Relaxed structures from a DFT study of the aqueous cleavage of the Si-Ge bond of SiHF2-GeH3 (a cluster model of SiGe) by OH⁻; 3 further explicit waters

They can include metastable forms and fragments. Learned potentials proposed many of the starting structures.

The reactants' complex (2 F, 1 Ge, 11 H, 4 O and 1 Si atoms, charge -1, singlet), relaxed in B3LYP-D4 in a continuum of water:
19
pbc="F F F"
F -2 -1.254 2.5
Si -1.101 -0.656 1.283
F -2.203 -0.03 0.275
Ge 0.033 -2.486 0.254
O 0.675 1.374 -0.984
O -0.736 0.036 -2.731
O -0.802 3.101 0.305
O 2.305 0.122 0.62
H -0.351 0.47 1.863
H 0.713 -2.063 -1.054
H -1.015 -3.577 -0.037
H 1.078 -3.035 1.24
H 1.268 1.919 -1.522
H -0.182 0.541 -2.042
H -0.582 -0.898 -2.527
H -0.223 2.42 -0.183
H -0.709 2.878 1.242
H 1.661 0.618 0.005
H 2.171 0.52 1.492

The products' complex (2 F, 1 Ge, 11 H, 4 O and 1 Si atoms, charge -1, singlet), relaxed in B3LYP-D4 in a continuum of water:
19
pbc="F F F"
F -1.028 -2.285 0.7
Si -1.951 -0.868 0.26
F -2.853 0.524 -0.177
Ge 2.593 -0.729 -0.095
O -1.037 -0.686 -1.151
O -1.438 -0.071 1.659
O 0.09 1.79 -1.579
O -0.306 2.451 1.145
H -3.185 -1.687 0.263
H 2.901 0.509 -0.956
H 1.678 -0.333 1.073
H 1.896 -1.791 -0.964
H -0.34 -1.354 -1.24
H -0.719 1.597 1.402
H -0.825 -0.599 2.19
H -0.306 0.891 -1.469
H 1.038 1.624 -1.701
H -0.12 2.326 0.189
H 3.911 -1.307 0.452

An intermediate (2 F, 1 Ge, 11 H, 4 O and 1 Si atoms, charge -1, singlet), relaxed in B3LYP-D4 in a continuum of water:
19
pbc="F F F"
F -2.191 0.669 0.481
Si -0.67 1.54 0.825
F 0.811 2.376 1.177
Ge -0.022 1.395 -1.485
O -0.205 0.312 1.902
O -1.93 -2.009 -0.243
O 0.783 -2.238 -0.929
O 2.073 -1.019 1.177
H -1.472 2.672 1.356
H 1.451 0.938 -1.655
H -0.095 2.783 -2.178
H -0.875 0.444 -2.361
H -0.86 -0.399 1.983
H -0.978 -2.073 -0.483
H -2.064 -1.067 -0.023
H 0.922 -1.68 -1.71
H 1.299 -1.794 -0.211
H 2.72 -0.363 0.878
H 1.303 -0.488 1.498

An intermediate (2 F, 1 Ge, 11 H, 4 O and 1 Si atoms, charge -1, singlet), relaxed in B3LYP-D4 in a continuum of water:
19
pbc="F F F"
F -2.496 -1.243 -1.371
Si -1.415 -0.34 -2.152
F -1.575 1.106 -1.451
Ge 2.074 1.724 0.689
O 0.061 -0.921 -2.007
O -1.053 -1.371 1.815
O 1.101 -1.74 0.196
O -1.191 1.352 1.512
H -1.819 -0.209 -3.548
H 2.362 1.835 -0.884
H 2.817 0.299 0.824
H 3.379 2.551 1.111
H -1.166 -0.39 1.724
H -1.828 -1.754 1.377
H 0.347 -1.649 0.836
H 1.747 -1.059 0.473
H 0.487 -1.238 -1.132
H -0.23 1.559 1.348
H -1.601 1.487 0.641

An intermediate (2 F, 1 Ge, 11 H, 4 O and 1 Si atoms, charge -1, singlet), relaxed in B3LYP-D4 in a continuum of water:
19
pbc="F F F"
F 3.511 -0.369 -0.209
Si 1.845 -0.4 0.179
F 1.576 1.022 -0.617
Ge 1.483 -2.434 -1.029
O -0.02 -0.402 0.679
O -0.898 1.621 2.044
O -2.336 2.23 0.058
O -1.872 0.021 -1.097
H 2.106 -0.272 1.628
H 1.871 -3.648 -0.152
H 2.367 -2.503 -2.295
H 0.017 -2.644 -1.466
H -0.285 0.365 1.296
H -1.52 1.935 1.255
H -0.238 2.321 2.157
H -3.268 2.331 0.297
H -2.115 0.949 -0.674
H -1.524 0.213 -1.98
H -0.7 -0.336 -0.076
